Relaxed surfaces of PrAu9Zn3 (C2/m)

Miller indices refer to the conventional cell with roughly a = 5.4 Å, b = 13.5 Å, c = 7.0 Å, beta = 108.3°. A slab's termination, or an adsorbate's site, needn't be the most stable one. Unless it was free, the lattice is the bulk crystal's, which may come from another functional.

A (001) slab with CO added as an adsorbate (36 Au, 1 C, 1 O, 4 Pr and 12 Zn atoms), relaxed in RPBE with the first 36 atoms held:
54
Lattice="5.4329 0 0 0 13.5928 0 0 0 29.0412" pbc="T T F"
Au 1.114 0 6.715
Zn 4.002 0 6.679
Au 0.003 2.476 7.758
Au 0.003 11.117 7.758
Au 2.606 4.568 7.877
Au 2.606 9.025 7.877
Au 2.758 1.587 8.381
Au 5.329 5.406 8.389
Au 5.329 8.187 8.389
Au 2.758 12.005 8.381
Pr 0.002 0 9.775
Zn 4.041 3.451 9.931
Zn 4.041 10.141 9.931
Zn 1.287 3.427 9.953
Pr 2.608 6.796 9.968
Zn 1.287 10.166 9.953
Au 2.696 1.45 11.236
Au 2.696 12.142 11.236
Au 5.294 5.321 11.412
Au 5.294 8.271 11.412
Au 0.011 2.369 12.129
Au 0.011 11.224 12.129
Au 2.622 4.34 12.152
Au 2.622 9.252 12.152
Zn 1.531 0 13.135
Au 4.236 0 13.263
Au 1.628 6.796 13.278
Zn 4.332 6.796 13.407
Au 3.242 2.456 14.389
Au 0.419 4.428 14.412
Au 0.419 9.165 14.412
Au 3.242 11.137 14.389
Au 0.57 1.475 15.13
Au 0.57 12.118 15.13
Au 3.168 5.346 15.305
Au 3.168 8.247 15.305
Pr 3.25 0.001 16.565
Zn 1.826 3.373 16.624
Zn 4.585 3.379 16.611
Zn 1.826 10.222 16.624
Zn 4.585 10.214 16.611
Pr 0.412 6.796 16.763
Au 0.505 1.404 18.148
Au 0.506 12.192 18.148
Au 3.2 5.266 18.157
Au 3.198 8.329 18.157
Au 3.223 2.232 18.648
Au 3.224 11.363 18.648
Au 0.477 4.426 18.79
Au 0.477 9.171 18.787
Zn 1.735 6.796 19.75
Au 4.596 6.798 20.148
C 4.433 6.856 22.15
O 4.563 6.934 23.293

A (001) slab with CO added as an adsorbate (36 Au, 1 C, 1 O, 4 Pr and 12 Zn atoms), relaxed in RPBE with the first 36 atoms held:
54
Lattice="5.4329 0 0 0 13.5928 0 0 0 29.0412" pbc="T T F"
Au 1.114 0 6.715
Zn 4.002 0 6.679
Au 0.003 2.476 7.758
Au 0.003 11.117 7.758
Au 2.606 4.568 7.877
Au 2.606 9.025 7.877
Au 2.758 1.587 8.381
Au 5.329 5.406 8.389
Au 5.329 8.187 8.389
Au 2.758 12.005 8.381
Pr 0.002 0 9.775
Zn 4.041 3.451 9.931
Zn 4.041 10.141 9.931
Zn 1.287 3.427 9.953
Pr 2.608 6.796 9.968
Zn 1.287 10.166 9.953
Au 2.696 1.45 11.236
Au 2.696 12.142 11.236
Au 5.294 5.321 11.412
Au 5.294 8.271 11.412
Au 0.011 2.369 12.129
Au 0.011 11.224 12.129
Au 2.622 4.34 12.152
Au 2.622 9.252 12.152
Zn 1.531 0 13.135
Au 4.236 0 13.263
Au 1.628 6.796 13.278
Zn 4.332 6.796 13.407
Au 3.242 2.456 14.389
Au 0.419 4.428 14.412
Au 0.419 9.165 14.412
Au 3.242 11.137 14.389
Au 0.57 1.475 15.13
Au 0.57 12.118 15.13
Au 3.168 5.346 15.305
Au 3.168 8.247 15.305
Pr 3.258 0 16.573
Zn 1.82 3.346 16.608
Zn 4.575 3.391 16.596
Zn 1.819 10.248 16.609
Zn 4.574 10.202 16.594
Pr 0.45 6.797 16.806
Au 0.553 1.39 18.154
Au 3.067 5.224 18.157
Au 3.063 8.37 18.157
Au 0.556 12.206 18.153
Au 3.276 2.239 18.659
Au 3.279 11.353 18.659
Au 0.416 4.294 18.81
Au 0.413 9.303 18.809
Au 4.783 6.799 19.769
Zn 1.896 6.794 19.93
C 2.228 6.828 22.009
O 2.232 6.871 23.154

A (001) slab (36 Au, 4 Pr and 12 Zn atoms), relaxed in RPBE with the first 36 atoms held:
52
Lattice="5.4329 0 0 0 13.5928 0 0 0 29.0412" pbc="T T F"
Au 1.114 0 6.715
Zn 4.002 0 6.679
Au 0.003 2.476 7.758
Au 0.003 11.117 7.758
Au 2.606 4.568 7.877
Au 2.606 9.025 7.877
Au 2.758 1.587 8.381
Au 5.329 5.406 8.389
Au 5.329 8.187 8.389
Au 2.758 12.005 8.381
Pr 0.002 0 9.775
Zn 4.041 3.451 9.931
Zn 4.041 10.141 9.931
Zn 1.287 3.427 9.953
Pr 2.608 6.796 9.968
Zn 1.287 10.166 9.953
Au 2.696 1.45 11.236
Au 2.696 12.142 11.236
Au 5.294 5.321 11.412
Au 5.294 8.271 11.412
Au 0.011 2.369 12.129
Au 0.011 11.224 12.129
Au 2.622 4.34 12.152
Au 2.622 9.252 12.152
Zn 1.531 0 13.135
Au 4.236 0 13.263
Au 1.628 6.796 13.278
Zn 4.332 6.796 13.407
Au 3.242 2.456 14.389
Au 0.419 4.428 14.412
Au 0.419 9.165 14.412
Au 3.242 11.137 14.389
Au 0.57 1.475 15.13
Au 0.57 12.118 15.13
Au 3.168 5.346 15.305
Au 3.168 8.247 15.305
Pr 3.256 0 16.557
Zn 1.827 3.337 16.61
Zn 4.578 3.363 16.595
Zn 4.578 10.23 16.595
Zn 1.827 10.256 16.61
Pr 0.433 6.796 16.762
Au 0.53 1.389 18.154
Au 3.119 5.187 18.16
Au 3.118 8.406 18.16
Au 0.53 12.203 18.154
Au 3.253 2.21 18.664
Au 3.253 11.383 18.663
Au 0.44 4.326 18.787
Au 0.44 9.267 18.787
Zn 1.868 6.796 19.836
Au 4.75 6.796 19.822

A (001) slab with H2O added as an adsorbate (36 Au, 2 H, 1 O, 4 Pr and 12 Zn atoms), relaxed in RPBE with the first 36 atoms held:
55
Lattice="5.4329 0 0 0 13.5928 0 0 0 29.0412" pbc="T T F"
Au 1.114 0 6.715
Zn 4.002 0 6.679
Au 0.003 2.476 7.758
Au 0.003 11.117 7.758
Au 2.606 4.568 7.877
Au 2.606 9.025 7.877
Au 2.758 1.587 8.381
Au 5.329 5.406 8.389
Au 5.329 8.187 8.389
Au 2.758 12.005 8.381
Pr 0.002 0 9.775
Zn 4.041 3.451 9.931
Zn 4.041 10.141 9.931
Zn 1.287 3.427 9.953
Pr 2.608 6.796 9.968
Zn 1.287 10.166 9.953
Au 2.696 1.45 11.236
Au 2.696 12.142 11.236
Au 5.294 5.321 11.412
Au 5.294 8.271 11.412
Au 0.011 2.369 12.129
Au 0.011 11.224 12.129
Au 2.622 4.34 12.152
Au 2.622 9.252 12.152
Zn 1.531 0 13.135
Au 4.236 0 13.263
Au 1.628 6.796 13.278
Zn 4.332 6.796 13.407
Au 3.242 2.456 14.389
Au 0.419 4.428 14.412
Au 0.419 9.165 14.412
Au 3.242 11.137 14.389
Au 0.57 1.475 15.13
Au 0.57 12.118 15.13
Au 3.168 5.346 15.305
Au 3.168 8.247 15.305
Zn 1.824 3.339 16.605
Zn 4.58 3.371 16.588
Zn 4.566 10.216 16.582
Zn 1.817 10.252 16.608
Pr 3.261 13.59 16.575
Pr 0.46 6.8 16.766
Au 0.547 1.397 18.162
Au 3.102 5.197 18.153
Au 3.039 8.374 18.174
Au 0.555 12.215 18.155
Au 3.27 2.231 18.667
Au 3.276 11.348 18.663
Au 0.432 4.304 18.804
Au 0.387 9.32 18.793
Au 4.792 6.822 19.741
Zn 1.894 6.737 19.927
H 2.24 5.196 22.193
O 2.372 6.162 22.189
H 3.339 6.269 22.261
